Relaxed structures from a DFT study of the etch step (*CH2)2(*O)SiF + CH3F(g) → (*CH2)(*O)SiF2 + *CH2(CH3) (CH3F breaking the Si-C back bond; CH2 in place of two of the site's O neighbours) on α-cristobalite SiO2(101) with 4.9 single silanols per nm²

They can include metastable forms and reference structures, such as a clean host or a free molecule. Learned potentials proposed many of the starting structures, and made any amorphous part.

A slab (C2FH19O61Si32), relaxed in r2SCAN+rVV10 with the first 40 atoms held:
115
Lattice="12.8567 0 0 -2.0524 12.6918 0 0 0 20" pbc="T T F"
H 7.08 2.814 6
H 3.353 5.987 6
H -0.375 9.16 6
H 8.755 12.333 6
H 1.73 0.184 6.474
H 10.859 3.357 6.474
H 7.132 6.53 6.474
H 3.405 9.703 6.474
O 5.86 1.102 7.332
O 2.133 4.275 7.332
O 11.262 7.448 7.332
O 7.535 10.621 7.332
Si 6.589 2.542 7.355
Si 2.862 5.715 7.355
Si -0.866 8.888 7.355
Si 8.264 12.061 7.355
Si 2.254 0.295 7.843
O 9.267 0.518 7.774
Si 11.383 3.467 7.843
O 5.539 3.691 7.774
Si 7.656 6.64 7.843
O 1.812 6.864 7.774
Si 3.929 9.813 7.843
O 10.941 10.037 7.774
O 0 2.816 7.898
O 9.129 5.989 7.898
O 5.402 9.162 7.898
O 1.675 12.335 7.898
Si 5.232 0.017 8.345
O 2.383 1.84 8.29
Si 1.505 3.19 8.345
O 11.512 5.013 8.29
Si 10.634 6.363 8.345
O 7.785 8.186 8.29
Si 6.907 9.536 8.345
O 4.058 11.358 8.29
O 7.806 2.577 8.414
O 4.078 5.75 8.414
O 0.351 8.923 8.414
O 9.481 12.096 8.414
Si 10.779 11.24 8.848
Si 9.099 1.713 8.863
O 10.406 2.668 8.866
Si 5.378 4.892 8.852
O 6.68 5.848 8.864
Si 1.649 8.065 8.851
O 2.953 9.019 8.866
O -0.774 12.192 8.864
O 5.239 0.637 9.835
O 1.569 3.915 9.784
O 10.665 7.01 9.821
O 6.916 10.152 9.836
O 5.206 4.301 10.349
O 1.439 7.497 10.349
O 10.574 10.67 10.345
O 8.884 1.139 10.367
O 0.311 2.156 11.172
Si 0.933 3.644 11.23
O 9.186 5.368 11.227
Si 4.535 0.441 11.279
Si 9.995 6.77 11.262
O 5.529 8.457 11.3
Si 6.272 9.894 11.29
O 1.721 11.693 11.284
O 3.447 1.644 11.504
O -0.171 4.769 11.578
O 9.004 7.992 11.609
O 5.238 11.083 11.64
O 11.054 0.797 11.833
Si 9.531 1.343 11.853
Si 5.692 4.485 11.883
Si 1.941 7.67 11.878
Si 11.098 10.858 11.863
O 7.174 3.875 12.119
O 3.409 7.035 12.064
O -0.312 10.172 12.054
O 9.599 2.935 12.181
O -1.546 12.416 12.247
Si 12.56 1.126 12.261
Si 8.723 4.28 12.342
O 5.785 6.037 12.291
O 2.069 9.231 12.294
H 6.279 1.609 12.364
O 2.084 3.746 12.364
O 11.154 6.762 12.392
Si 4.941 7.412 12.399
O 7.448 9.954 12.404
Si 1.214 10.598 12.363
C 5.795 0.652 12.592
Si 3.319 2.752 12.684
Si -0.385 5.89 12.734
O 4.663 3.646 12.816
O 0.892 6.878 12.827
Si 8.778 9.107 12.763
O 10.032 10.13 12.839
Si 5.099 12.145 12.866
C 8.697 0.389 13.202
H 5.316 0.788 13.567
H 7.404 12.399 13.598
O -0.203 1.82 13.737
O 8.942 4.921 13.825
O 1.378 11.293 13.835
O 5.02 8.032 13.89
H 8.458 1.094 14.007
H 0.68 1.804 14.133
O 2.913 2.007 14.084
H 9.853 4.909 14.148
O -0.734 5.154 14.146
H 3.164 1.083 14.189
H 5.883 8.265 14.248
O 8.474 8.401 14.193
F 4.712 11.288 14.165
H -0.377 4.268 14.276
H 8.815 7.514 14.343
H 1.963 10.847 14.453

A slab (C2FH19O61Si32), relaxed in r2SCAN+rVV10 with the first 40 atoms held:
115
Lattice="12.8567 0 0 -2.0524 12.6918 0 0 0 25" pbc="T T F"
H 7.08 2.814 6
H 3.353 5.987 6
H -0.375 9.16 6
H 8.755 12.333 6
H 1.73 0.184 6.474
H 10.859 3.357 6.474
H 7.132 6.53 6.474
H 3.405 9.703 6.474
O 5.86 1.102 7.332
O 2.133 4.275 7.332
O 11.262 7.448 7.332
O 7.535 10.621 7.332
Si 6.589 2.542 7.355
Si 2.862 5.715 7.355
Si -0.866 8.888 7.355
Si 8.264 12.061 7.355
Si 2.254 0.295 7.843
O 9.267 0.518 7.774
Si 11.383 3.467 7.843
O 5.539 3.691 7.774
Si 7.656 6.64 7.843
O 1.812 6.864 7.774
Si 3.929 9.813 7.843
O 10.941 10.037 7.774
O 0 2.816 7.898
O 9.129 5.989 7.898
O 5.402 9.162 7.898
O 1.675 12.335 7.898
Si 5.232 0.017 8.345
O 2.383 1.84 8.29
Si 1.505 3.19 8.345
O 11.512 5.013 8.29
Si 10.634 6.363 8.345
O 7.785 8.186 8.29
Si 6.907 9.536 8.345
O 4.058 11.358 8.29
O 7.806 2.577 8.414
O 4.078 5.75 8.414
O 0.351 8.923 8.414
O 9.481 12.096 8.414
Si 10.779 11.24 8.848
Si 9.1 1.713 8.863
O 10.406 2.668 8.866
Si 5.378 4.891 8.852
O 6.68 5.848 8.863
Si 1.649 8.065 8.851
O 2.953 9.019 8.865
O -0.774 12.192 8.864
O 5.24 0.635 9.836
O 1.57 3.915 9.784
O 10.665 7.009 9.822
O 6.916 10.152 9.836
O 5.205 4.301 10.349
O 10.57 10.67 10.344
O 8.885 1.14 10.367
O 1.44 7.499 10.351
O 0.314 2.153 11.17
Si 0.935 3.642 11.23
O 9.185 5.366 11.226
Si 4.536 0.438 11.279
Si 9.995 6.767 11.262
O 5.529 8.454 11.298
Si 6.271 9.891 11.289
O 1.719 11.691 11.282
O 3.448 1.642 11.503
O -0.171 4.765 11.579
O 9.004 7.99 11.609
O 5.236 11.08 11.64
O 11.055 0.799 11.833
Si 9.532 1.342 11.853
Si 5.691 4.484 11.883
Si 1.94 7.67 11.881
Si 11.095 10.856 11.862
O -0.315 10.168 12.049
O 7.173 3.873 12.118
O 3.408 7.036 12.068
O 9.598 2.935 12.182
O -1.546 12.414 12.248
Si 12.562 1.125 12.261
Si 8.722 4.279 12.341
O 5.784 6.036 12.292
O 2.065 9.23 12.301
H 6.276 1.604 12.374
O 2.085 3.744 12.364
O 11.154 6.757 12.392
Si 4.942 7.412 12.4
O 7.447 9.951 12.403
Si 1.209 10.597 12.362
C 5.792 0.646 12.595
Si 3.32 2.749 12.684
Si -0.385 5.886 12.735
O 4.663 3.644 12.817
O 0.891 6.875 12.827
Si 8.777 9.105 12.763
O 10.03 10.128 12.839
Si 5.1 12.142 12.867
C 8.698 0.386 13.2
H 5.31 0.776 13.57
H 7.404 12.395 13.593
O -0.199 1.82 13.736
O 8.939 4.923 13.823
O 1.37 11.302 13.83
O 5.026 8.033 13.889
H 8.462 1.089 14.008
H 0.686 1.806 14.128
O 2.913 2.002 14.082
H 9.85 4.91 14.149
O -0.732 5.149 14.146
H 3.158 1.075 14.182
H 5.889 8.27 14.243
O 8.473 8.398 14.193
F 4.722 11.284 14.168
H -0.38 4.262 14.273
H 8.807 7.508 14.34
H 1.912 10.836 14.472

A slab (C3F2H22O61Si32), relaxed in r2SCAN+rVV10 with the first 40 atoms held:
120
Lattice="12.8567 0 0 -2.0524 12.6918 0 0 0 25" pbc="T T F"
H 7.08 2.814 6
H 3.353 5.987 6
H -0.375 9.16 6
H 8.755 12.333 6
H 1.73 0.184 6.474
H 10.859 3.357 6.474
H 7.132 6.53 6.474
H 3.405 9.703 6.474
O 5.86 1.102 7.332
O 2.133 4.275 7.332
O 11.262 7.448 7.332
O 7.535 10.621 7.332
Si 6.589 2.542 7.355
Si 2.862 5.715 7.355
Si -0.866 8.888 7.355
Si 8.264 12.061 7.355
Si 2.254 0.295 7.843
O 9.267 0.518 7.774
Si 11.383 3.467 7.843
O 5.539 3.691 7.774
Si 7.656 6.64 7.843
O 1.812 6.864 7.774
Si 3.929 9.813 7.843
O 10.941 10.037 7.774
O 0 2.816 7.898
O 9.129 5.989 7.898
O 5.402 9.162 7.898
O 1.675 12.335 7.898
Si 5.232 0.017 8.345
O 2.383 1.84 8.29
Si 1.505 3.19 8.345
O 11.512 5.013 8.29
Si 10.634 6.363 8.345
O 7.785 8.186 8.29
Si 6.907 9.536 8.345
O 4.058 11.358 8.29
O 7.806 2.577 8.414
O 4.078 5.75 8.414
O 0.351 8.923 8.414
O 9.481 12.096 8.414
Si 5.379 4.895 8.847
Si 1.649 8.064 8.848
Si 10.778 11.239 8.844
Si 9.101 1.711 8.863
O 10.405 2.67 8.865
O 6.681 5.849 8.865
O 2.953 9.019 8.866
O -0.774 12.191 8.864
O 1.574 3.915 9.781
O 10.647 7.003 9.827
O 6.951 10.162 9.826
O 5.223 0.615 9.855
O 5.203 4.323 10.349
O 1.439 7.48 10.339
O 10.562 10.652 10.331
O 8.898 1.123 10.363
O 0.319 2.141 11.158
Si 0.943 3.627 11.227
O 5.522 8.47 11.25
Si 4.547 0.426 11.32
O 9.226 5.369 11.3
Si 10.022 6.78 11.295
Si 6.299 9.89 11.268
O 1.724 11.683 11.335
O 3.49 1.651 11.576
O -0.164 4.746 11.583
O 5.26 11.081 11.603
O 9.026 7.994 11.657
O 11.076 0.772 11.835
Si 9.553 1.32 11.846
Si -1.739 10.835 11.836
Si 5.722 4.504 11.868
Si 1.965 7.64 11.859
O 3.443 7.014 12.016
O -0.308 10.104 11.995
O 7.188 3.854 12.077
Si 12.592 1.094 12.244
O 9.614 2.911 12.174
O -1.5 12.394 12.199
O 5.829 6.054 12.303
O 2.087 9.198 12.284
O 2.093 3.728 12.356
Si 8.734 4.249 12.36
O 11.211 6.774 12.389
Si 4.969 7.42 12.358
O 7.45 9.925 12.401
Si 1.202 10.553 12.364
H 6.187 1.56 12.649
C 5.764 0.55 12.69
Si 3.356 2.791 12.728
Si -0.353 5.872 12.739
O 4.7 3.693 12.826
O 0.944 6.838 12.826
Si 8.806 9.127 12.8
O 10.053 10.156 12.842
Si 5.127 12.097 12.868
C 8.715 0.362 13.194
H 5.184 0.488 13.619
H 7.425 12.368 13.577
O -0.152 1.767 13.728
O 1.334 11.216 13.842
O 8.841 4.795 13.886
O 5.184 8.023 13.851
H 8.491 1.06 14.009
H 4.938 8.939 14.026
F 4.853 11.116 14.124
H 0.709 1.683 14.158
O 3.002 2.155 14.179
H 9.72 5.029 14.21
O -0.691 5.145 14.155
H -0.374 4.242 14.265
O 8.668 8.501 14.283
H 7.851 8.033 14.478
H 6.834 2.949 14.631
H 1.233 10.65 14.609
H 3.726 2.041 14.809
H 5.783 4.069 15.54
C 6.304 3.113 15.566
F 5.347 2.091 15.718
H 6.982 3.057 16.415

A slab (C3F2H22O61Si32), relaxed in r2SCAN+rVV10 with the first 40 atoms held:
120
Lattice="12.8567 0 0 -2.0524 12.6918 0 0 0 25" pbc="T T F"
H 7.08 2.814 6
H 3.353 5.987 6
H -0.375 9.16 6
H 8.755 12.333 6
H 1.73 0.184 6.474
H 10.859 3.357 6.474
H 7.132 6.53 6.474
H 3.405 9.703 6.474
O 5.86 1.102 7.332
O 2.133 4.275 7.332
O 11.262 7.448 7.332
O 7.535 10.621 7.332
Si 6.589 2.542 7.355
Si 2.862 5.715 7.355
Si -0.866 8.888 7.355
Si 8.264 12.061 7.355
Si 2.254 0.295 7.843
O 9.267 0.518 7.774
Si 11.383 3.467 7.843
O 5.539 3.691 7.774
Si 7.656 6.64 7.843
O 1.812 6.864 7.774
Si 3.929 9.813 7.843
O 10.941 10.037 7.774
O 0 2.816 7.898
O 9.129 5.989 7.898
O 5.402 9.162 7.898
O 1.675 12.335 7.898
Si 5.232 0.017 8.345
O 2.383 1.84 8.29
Si 1.505 3.19 8.345
O 11.512 5.013 8.29
Si 10.634 6.363 8.345
O 7.785 8.186 8.29
Si 6.907 9.536 8.345
O 4.058 11.358 8.29
O 7.806 2.577 8.414
O 4.078 5.75 8.414
O 0.351 8.923 8.414
O 9.481 12.096 8.414
Si 10.777 11.24 8.843
Si 9.1 1.711 8.864
O 10.406 2.668 8.865
Si 5.377 4.893 8.851
O 6.681 5.847 8.865
Si 1.649 8.065 8.851
O 2.954 9.019 8.866
O -0.772 12.189 8.864
O 5.248 0.616 9.848
O 1.578 3.915 9.782
O 10.643 6.999 9.829
O 6.947 10.15 9.832
O 10.554 10.664 10.333
O 8.891 1.127 10.364
O 5.19 4.323 10.353
O 1.435 7.507 10.353
O 0.321 2.135 11.144
Si 0.94 3.624 11.224
Si 4.563 0.406 11.3
O 9.201 5.361 11.283
Si 10.005 6.766 11.291
O 5.527 8.443 11.26
Si 6.294 9.87 11.272
O 1.742 11.66 11.303
O 3.478 1.611 11.53
O -0.167 4.74 11.579
O 5.249 11.056 11.605
O 9.019 7.988 11.657
O 11.063 0.785 11.835
Si 11.099 10.849 11.841
Si 9.536 1.324 11.853
Si 5.691 4.479 11.884
Si 1.943 7.653 11.881
O 3.422 7.035 12.041
O -0.322 10.125 11.996
O 7.165 3.851 12.083
Si 12.576 1.111 12.242
O 9.594 2.915 12.184
O -1.52 12.405 12.219
O 5.78 6.024 12.341
O 2.054 9.207 12.343
O 2.09 3.714 12.358
Si 8.708 4.252 12.362
O 11.192 6.754 12.389
Si 4.956 7.411 12.379
O 7.443 9.914 12.407
Si 1.187 10.572 12.357
H 6.208 1.549 12.624
C 5.772 0.545 12.669
Si 3.331 2.733 12.691
Si -0.369 5.859 12.74
O 4.665 3.64 12.819
O 0.919 6.837 12.832
Si 8.801 9.118 12.803
O 10.042 10.154 12.842
Si 5.129 12.086 12.862
C 8.708 0.354 13.195
H 5.231 0.508 13.62
H 7.425 12.372 13.585
O -0.171 1.812 13.715
O 1.295 11.312 13.814
O 8.832 4.838 13.87
O 5.184 8.024 13.866
H 8.453 1.053 14.001
H 4.948 8.944 14.036
H 0.721 1.815 14.093
O 2.925 2.018 14.107
F 4.833 11.112 14.12
H 3.213 1.108 14.239
H -0.456 4.188 14.217
O -0.695 5.12 14.152
H 9.716 5.053 14.192
O 8.674 8.493 14.286
H 7.864 8.014 14.485
H 1.184 10.765 14.595
F 6.638 2.378 15.04
H 6.757 4.391 15.225
H 5.152 3.655 15.545
C 6.228 3.554 15.679
H 6.481 3.469 16.736

A slab (C3F2H22O61Si32), relaxed in r2SCAN+rVV10 with the first 40 atoms held:
120
Lattice="12.8567 0 0 -2.0524 12.6918 0 0 0 25" pbc="T T F"
H 7.08 2.814 6
H 3.353 5.987 6
H -0.375 9.16 6
H 8.755 12.333 6
H 1.73 0.184 6.474
H 10.859 3.357 6.474
H 7.132 6.53 6.474
H 3.405 9.703 6.474
O 5.86 1.102 7.332
O 2.133 4.275 7.332
O 11.262 7.448 7.332
O 7.535 10.621 7.332
Si 6.589 2.542 7.355
Si 2.862 5.715 7.355
Si -0.866 8.888 7.355
Si 8.264 12.061 7.355
Si 2.254 0.295 7.843
O 9.267 0.518 7.774
Si 11.383 3.467 7.843
O 5.539 3.691 7.774
Si 7.656 6.64 7.843
O 1.812 6.864 7.774
Si 3.929 9.813 7.843
O 10.941 10.037 7.774
O 0 2.816 7.898
O 9.129 5.989 7.898
O 5.402 9.162 7.898
O 1.675 12.335 7.898
Si 5.232 0.017 8.345
O 2.383 1.84 8.29
Si 1.505 3.19 8.345
O 11.512 5.013 8.29
Si 10.634 6.363 8.345
O 7.785 8.186 8.29
Si 6.907 9.536 8.345
O 4.058 11.358 8.29
O 7.806 2.577 8.414
O 4.078 5.75 8.414
O 0.351 8.923 8.414
O 9.481 12.096 8.414
Si 5.378 4.892 8.85
Si 10.779 11.24 8.847
Si 9.1 1.713 8.864
O 10.407 2.668 8.865
O 6.68 5.848 8.864
Si 1.649 8.065 8.851
O 2.954 9.018 8.866
O -0.773 12.191 8.864
O 5.24 0.628 9.84
O 1.574 3.913 9.784
O 10.671 7.009 9.821
O 6.919 10.144 9.84
O 5.198 4.305 10.346
O 1.436 7.497 10.349
O 10.567 10.672 10.344
O 8.884 1.145 10.37
O 0.322 2.139 11.16
Si 0.937 3.63 11.228
O 9.192 5.355 11.215
Si 4.542 0.423 11.286
Si 9.999 6.759 11.259
O 5.523 8.45 11.304
Si 6.271 9.885 11.292
O 1.72 11.677 11.285
O 3.451 1.626 11.512
O -0.173 4.748 11.575
O 9.005 7.98 11.604
O 5.241 11.076 11.641
O 11.054 0.803 11.828
Si 9.528 1.341 11.859
Si 5.689 4.484 11.877
Si 1.933 7.657 11.881
Si 11.09 10.851 11.863
O -0.321 10.16 12.044
O 7.172 3.879 12.099
O 3.401 7.021 12.064
O 9.596 2.933 12.198
Si 12.561 1.122 12.255
Si 8.719 4.277 12.336
O 5.778 6.033 12.304
O 2.057 9.216 12.309
O -1.552 12.408 12.257
O 2.083 3.728 12.366
O 11.155 6.745 12.391
Si 4.931 7.407 12.401
O 7.442 9.928 12.414
Si 1.204 10.585 12.362
H 6.249 1.595 12.451
C 5.781 0.618 12.617
Si 3.325 2.741 12.685
Si -0.388 5.867 12.733
O 4.661 3.645 12.81
O 0.887 6.857 12.827
Si 8.779 9.089 12.764
O 10.024 10.123 12.837
Si 5.107 12.134 12.876
C 8.703 0.379 13.201
H 5.286 0.703 13.589
H 7.411 12.385 13.586
O -0.198 1.833 13.726
O 8.925 4.95 13.811
O 1.358 11.29 13.831
O 4.998 8.023 13.895
H 8.461 1.078 14.01
H 0.684 1.811 14.124
O 2.936 2.012 14.099
H 9.831 4.918 14.15
O -0.732 5.12 14.14
H 3.178 1.085 14.203
H -0.424 4.21 14.232
H 5.836 8.365 14.221
O 8.5 8.37 14.192
F 4.755 11.255 14.171
H 8.794 7.459 14.298
H 1.861 10.802 14.489
F 6.864 2.562 14.931
H 6.559 4.562 15.045
H 5.203 3.52 15.579
C 6.284 3.655 15.582
H 6.669 3.686 16.602

A slab (C3F2H22O61Si32), relaxed in r2SCAN+rVV10 with the first 40 atoms held:
120
Lattice="12.8567 0 0 -2.0524 12.6918 0 0 0 25" pbc="T T F"
H 7.08 2.814 6
H 3.353 5.987 6
H -0.375 9.16 6
H 8.755 12.333 6
H 1.73 0.184 6.474
H 10.859 3.357 6.474
H 7.132 6.53 6.474
H 3.405 9.703 6.474
O 5.86 1.102 7.332
O 2.133 4.275 7.332
O 11.262 7.448 7.332
O 7.535 10.621 7.332
Si 6.589 2.542 7.355
Si 2.862 5.715 7.355
Si -0.866 8.888 7.355
Si 8.264 12.061 7.355
Si 2.254 0.295 7.843
O 9.267 0.518 7.774
Si 11.383 3.467 7.843
O 5.539 3.691 7.774
Si 7.656 6.64 7.843
O 1.812 6.864 7.774
Si 3.929 9.813 7.843
O 10.941 10.037 7.774
O 0 2.816 7.898
O 9.129 5.989 7.898
O 5.402 9.162 7.898
O 1.675 12.335 7.898
Si 5.232 0.017 8.345
O 2.383 1.84 8.29
Si 1.505 3.19 8.345
O 11.512 5.013 8.29
Si 10.634 6.363 8.345
O 7.785 8.186 8.29
Si 6.907 9.536 8.345
O 4.058 11.358 8.29
O 7.806 2.577 8.414
O 4.078 5.75 8.414
O 0.351 8.923 8.414
O 9.481 12.096 8.414
Si 10.778 11.24 8.844
Si 9.1 1.711 8.864
O 10.406 2.668 8.865
Si 5.378 4.893 8.852
O 6.681 5.847 8.865
Si 1.648 8.065 8.851
O 2.954 9.018 8.866
O -0.773 12.19 8.864
O 5.246 0.618 9.847
O 1.579 3.914 9.783
O 10.644 7.001 9.828
O 6.946 10.149 9.832
O 10.556 10.666 10.334
O 8.891 1.126 10.364
O 5.192 4.324 10.355
O 1.431 7.507 10.352
O 0.32 2.136 11.145
Si 0.94 3.624 11.224
Si 4.561 0.408 11.298
O 9.199 5.364 11.277
Si 10.004 6.768 11.288
O 5.524 8.445 11.263
Si 6.294 9.871 11.274
O 1.741 11.661 11.302
O 3.474 1.612 11.528
O -0.167 4.741 11.579
O 5.252 11.06 11.607
O 9.018 7.99 11.654
O 11.062 0.785 11.834
Si 11.1 10.85 11.843
Si 9.535 1.326 11.853
Si 5.69 4.482 11.887
Si 1.94 7.652 11.88
O 3.418 7.032 12.035
O -0.321 10.128 12.001
O 7.166 3.857 12.091
Si 12.574 1.112 12.243
O 9.595 2.918 12.178
O -1.521 12.407 12.222
O 5.777 6.027 12.345
O 2.054 9.206 12.341
O 2.089 3.713 12.36
Si 8.712 4.255 12.359
O 11.188 6.753 12.388
Si 4.95 7.413 12.379
O 7.442 9.912 12.411
Si 1.189 10.573 12.357
H 6.225 1.556 12.581
C 5.779 0.558 12.656
Si 3.33 2.733 12.692
Si -0.371 5.859 12.739
O 4.663 3.641 12.819
O 0.916 6.838 12.831
Si 8.802 9.119 12.802
O 10.041 10.157 12.842
Si 5.128 12.092 12.861
C 8.706 0.362 13.198
H 5.251 0.555 13.615
H 7.423 12.385 13.597
O -0.177 1.815 13.715
O 1.306 11.311 13.814
O 8.847 4.843 13.866
O 5.167 8.028 13.866
H 8.444 1.065 13.998
H 4.94 8.951 14.031
H 0.712 1.814 14.099
O 2.93 2.014 14.107
F 4.822 11.124 14.121
H 3.204 1.099 14.228
H -0.459 4.187 14.216
O -0.699 5.119 14.15
H 9.735 5.055 14.181
O 8.682 8.489 14.284
H 7.887 7.985 14.478
H 1.236 10.758 14.596
F 6.619 2.357 15.034
H 6.817 4.36 15.235
H 5.182 3.686 15.544
C 6.252 3.542 15.681
H 6.497 3.44 16.738

A slab (C3F2H22O61Si32), relaxed in r2SCAN+rVV10 with the first 40 atoms held:
120
Lattice="12.8567 0 0 -2.0524 12.6918 0 0 0 25" pbc="T T F"
H 7.08 2.814 6
H 3.353 5.987 6
H -0.375 9.16 6
H 8.755 12.333 6
H 1.73 0.184 6.474
H 10.859 3.357 6.474
H 7.132 6.53 6.474
H 3.405 9.703 6.474
O 5.86 1.102 7.332
O 2.133 4.275 7.332
O 11.262 7.448 7.332
O 7.535 10.621 7.332
Si 6.589 2.542 7.355
Si 2.862 5.715 7.355
Si -0.866 8.888 7.355
Si 8.264 12.061 7.355
Si 2.254 0.295 7.843
O 9.267 0.518 7.774
Si 11.383 3.467 7.843
O 5.539 3.691 7.774
Si 7.656 6.64 7.843
O 1.812 6.864 7.774
Si 3.929 9.813 7.843
O 10.941 10.037 7.774
O 0 2.816 7.898
O 9.129 5.989 7.898
O 5.402 9.162 7.898
O 1.675 12.335 7.898
Si 5.232 0.017 8.345
O 2.383 1.84 8.29
Si 1.505 3.19 8.345
O 11.512 5.013 8.29
Si 10.634 6.363 8.345
O 7.785 8.186 8.29
Si 6.907 9.536 8.345
O 4.058 11.358 8.29
O 7.806 2.577 8.414
O 4.078 5.75 8.414
O 0.351 8.923 8.414
O 9.481 12.096 8.414
Si 10.77 11.241 8.847
Si 9.103 1.715 8.867
O 10.41 2.665 8.852
Si 5.376 4.89 8.854
O 6.679 5.843 8.859
Si 1.649 8.06 8.855
O 2.954 9.017 8.869
O -0.771 12.179 8.865
O 1.637 3.952 9.759
O 10.721 7.042 9.803
O 6.844 10.142 9.848
O 5.262 0.553 9.873
O 5.202 4.287 10.35
O 1.454 7.461 10.346
O 10.456 10.722 10.342
O 8.941 1.197 10.401
O 0.482 2.118 11.092
Si 1.06 3.618 11.212
O 8.998 5.655 11.191
Si 10.04 6.886 11.244
O 5.743 8.179 11.233
O 1.674 11.536 11.207
Si 4.548 0.246 11.296
Si 6.27 9.71 11.291
O 3.496 1.461 11.562
O -0.091 4.674 11.594
O 9.215 8.212 11.599
O 11.145 0.949 11.834
Si 9.687 1.654 11.792
O 9.853 3.278 11.785
O 5.034 10.647 11.775
Si 11.02 10.899 11.842
Si 5.748 4.354 11.874
Si 1.931 7.62 11.886
O -0.456 10.074 11.907
O 7.274 3.829 11.996
O 3.443 7.093 12.067
Si -0.177 1.173 12.224
Si 8.774 4.41 12.197
O -1.489 12.433 12.212
H 6.616 0.873 12.273
O 2.249 3.692 12.312
O 1.896 9.164 12.335
Si 1.037 10.521 12.304
O 5.723 5.858 12.435
O 11.187 6.67 12.365
Si 5.007 7.3 12.396
O 7.424 9.942 12.393
C 5.813 0.239 12.66
Si 3.404 2.62 12.686
Si -0.36 5.793 12.73
O 4.817 3.396 12.797
O 0.932 6.758 12.83
Si 8.8 9.211 12.794
O 9.964 10.325 12.925
Si 4.508 11.329 13.135
H 8.689 0.12 13.328
C 8.879 1.187 13.368
H 7.922 1.693 13.498
H 5.428 0.742 13.552
O -0.003 1.917 13.67
O 8.987 4.886 13.74
O 0.983 11.317 13.738
O 5.162 8.053 13.822
F 3.451 10.447 13.923
H 0.896 1.897 14.036
H 9.904 4.885 14.05
H 3.043 0.956 14.129
O 2.945 1.917 14.093
O -0.74 5.051 14.13
H -0.432 4.14 14.22
H 6.047 8.138 14.195
O 8.487 8.421 14.178
F 5.645 11.37 14.237
H 8.96 7.606 14.37
H 1.564 10.951 14.41
H 10.67 0.849 14.573
C 9.763 1.452 14.595
H 10.064 2.498 14.667
H 9.22 1.201 15.508

A slab (C3F2H22O61Si32), relaxed in r2SCAN+rVV10 with the first 40 atoms held:
120
Lattice="12.8567 0 0 -2.0524 12.6918 0 0 0 25" pbc="T T F"
H 7.08 2.814 6
H 3.353 5.987 6
H -0.375 9.16 6
H 8.755 12.333 6
H 1.73 0.184 6.474
H 10.859 3.357 6.474
H 7.132 6.53 6.474
H 3.405 9.703 6.474
O 5.86 1.102 7.332
O 2.133 4.275 7.332
O 11.262 7.448 7.332
O 7.535 10.621 7.332
Si 6.589 2.542 7.355
Si 2.862 5.715 7.355
Si -0.866 8.888 7.355
Si 8.264 12.061 7.355
Si 2.254 0.295 7.843
O 9.267 0.518 7.774
Si 11.383 3.467 7.843
O 5.539 3.691 7.774
Si 7.656 6.64 7.843
O 1.812 6.864 7.774
Si 3.929 9.813 7.843
O 10.941 10.037 7.774
O 0 2.816 7.898
O 9.129 5.989 7.898
O 5.402 9.162 7.898
O 1.675 12.335 7.898
Si 5.232 0.017 8.345
O 2.383 1.84 8.29
Si 1.505 3.19 8.345
O 11.512 5.013 8.29
Si 10.634 6.363 8.345
O 7.785 8.186 8.29
Si 6.907 9.536 8.345
O 4.058 11.358 8.29
O 7.806 2.577 8.414
O 4.078 5.75 8.414
O 0.351 8.923 8.414
O 9.481 12.096 8.414
O 10.411 2.664 8.85
Si 1.647 8.06 8.85
Si 10.772 11.241 8.845
Si 9.103 1.715 8.864
Si 5.374 4.889 8.853
O 6.677 5.843 8.861
O 2.953 9.016 8.871
O -0.77 12.18 8.864
O 1.645 3.961 9.753
O 10.7 7.03 9.811
O 5.268 0.549 9.877
O 6.861 10.125 9.857
O 5.186 4.284 10.344
O 1.429 7.457 10.334
O 10.476 10.718 10.341
O 8.948 1.187 10.394
O 0.509 2.116 11.075
Si 1.073 3.619 11.206
O 8.988 5.667 11.242
O 1.678 11.528 11.196
Si 4.548 0.24 11.295
Si 10.043 6.887 11.271
O 5.712 8.2 11.264
Si 6.303 9.708 11.31
O 3.499 1.455 11.564
O -0.083 4.663 11.597
O 9.246 8.227 11.637
O 11.169 0.95 11.803
Si 9.708 1.655 11.773
O 9.857 3.279 11.761
O 5.103 10.696 11.791
Si 11.047 10.905 11.837
Si 5.752 4.342 11.861
Si 1.921 7.596 11.867
O -0.437 10.062 11.917
O 7.27 3.798 11.952
O 3.43 7.049 12.018
Si -0.156 1.172 12.203
Si 8.761 4.388 12.203
O -1.451 12.44 12.189
H 6.579 0.887 12.349
O 2.262 3.694 12.307
O 1.918 9.143 12.329
Si 1.063 10.504 12.29
O 5.735 5.851 12.418
O 11.2 6.645 12.371
Si 4.985 7.27 12.388
O 7.446 9.905 12.423
C 5.78 0.223 12.692
Si 3.411 2.62 12.685
Si -0.352 5.773 12.743
O 4.826 3.39 12.796
O 0.936 6.75 12.832
Si 8.849 9.227 12.844
O 9.993 10.363 12.928
Si 4.537 11.345 13.146
H 8.716 0.092 13.254
C 8.904 1.157 13.338
H 7.948 1.661 13.478
H 5.357 0.693 13.584
O 0.004 1.915 13.652
O 1.081 11.325 13.712
O 8.889 4.771 13.771
O 5.2 7.923 13.86
F 3.567 10.316 13.894
H 0.901 1.903 14.023
H 3.06 0.962 14.137
O 2.949 1.921 14.094
O -0.686 5.032 14.15
H 9.762 5.013 14.105
H -0.453 4.095 14.199
H 4.56 8.568 14.175
O 8.739 8.504 14.281
F 5.632 11.43 14.29
H 10.685 0.775 14.543
H 7.894 8.109 14.516
H 1.341 10.825 14.488
C 9.78 1.379 14.578
H 10.078 2.423 14.683
H 9.23 1.099 15.478
